Relaxed structures: Fm-3m CaO(100) on Fm-3m RbBr(100)

2 cells of CaO(100) on 1 of RbBr(100), with [010] along [011]; the film is strained by +1.1% and +1.1% in the plane and −0.3% along its normal. The learned potential PET-MAD placed the film on the substrate, for up to three pairs of terminations. DFT then relaxed up to 6 Å on each side of the interface, with the rest of the substrate held and the rest of the film rigid, and the same atoms of each slab alone.

The interface (6 Br, 16 Ca, 16 O and 6 Rb atoms), relaxed in r2SCAN+rVV10:
44
Lattice="4.8483 0 0 0 4.8483 0 0 0 50.4" pbc="T T F"
Rb 2.424 2.425 6.626
Br 4.847 4.847 6.625
Rb 0.011 0.009 10.04
Br 2.419 2.424 10.048
Br 0 0 13.48
Rb 2.424 2.424 13.48
Rb 0 0 16.908
Br 2.424 2.424 16.908
Rb 2.401 2.417 20.348
Br 4.825 4.84 20.355
Br 2.382 2.403 23.777
Rb 4.805 4.834 23.75
Ca 2.388 2.34 27.04
O 4.812 2.336 27.149
O 2.389 4.766 27.149
Ca 4.813 4.761 27.215
O 2.388 2.34 29.465
Ca 4.812 2.338 29.48
Ca 2.388 4.763 29.48
O 4.813 4.762 29.485
Ca 2.388 2.339 31.856
O 4.813 2.339 31.856
O 2.388 4.763 31.856
Ca 4.813 4.763 31.856
O 2.388 2.339 34.245
Ca 4.813 2.339 34.245
Ca 2.388 4.763 34.245
O 4.813 4.763 34.245
Ca 2.388 2.339 36.634
O 4.813 2.339 36.634
O 2.388 4.763 36.634
Ca 4.813 4.763 36.634
O 2.388 2.339 39.023
Ca 4.813 2.339 39.023
Ca 2.388 4.763 39.023
O 4.813 4.763 39.023
Ca 2.39 2.339 41.403
O 4.811 2.338 41.395
O 2.387 4.762 41.395
Ca 4.814 4.763 41.403
O 2.388 2.335 43.725
O 4.812 4.76 43.725
Ca 4.814 2.337 43.752
Ca 2.389 4.761 43.752

The strained slab of Fm-3m CaO(100) alone (16 Ca and 16 O atoms), relaxed in r2SCAN+rVV10:
32
Lattice="4.8483 0 0 0 4.8483 0 0 0 30.24" pbc="T T F"
Ca 2.388 2.34 6.818
O 4.812 2.339 6.837
O 2.388 4.763 6.837
Ca 4.812 4.764 6.818
O 2.388 2.34 9.152
Ca 4.812 2.34 9.162
Ca 2.388 4.764 9.162
O 4.812 4.764 9.152
Ca 2.388 2.34 11.537
O 4.812 2.34 11.537
O 2.388 4.764 11.537
Ca 4.812 4.764 11.537
O 2.388 2.34 13.926
Ca 4.812 2.34 13.926
Ca 2.388 4.764 13.926
O 4.812 4.764 13.926
Ca 2.388 2.34 16.315
O 4.812 2.34 16.315
O 2.388 4.764 16.315
Ca 4.812 4.764 16.315
O 2.388 2.34 18.704
Ca 4.812 2.34 18.704
Ca 2.388 4.764 18.704
O 4.812 4.764 18.704
Ca 2.389 2.34 21.084
O 4.811 2.339 21.076
O 2.386 4.764 21.076
Ca 4.814 4.764 21.084
O 2.387 2.337 23.406
Ca 4.813 2.338 23.433
Ca 2.389 4.763 23.433
O 4.811 4.761 23.406
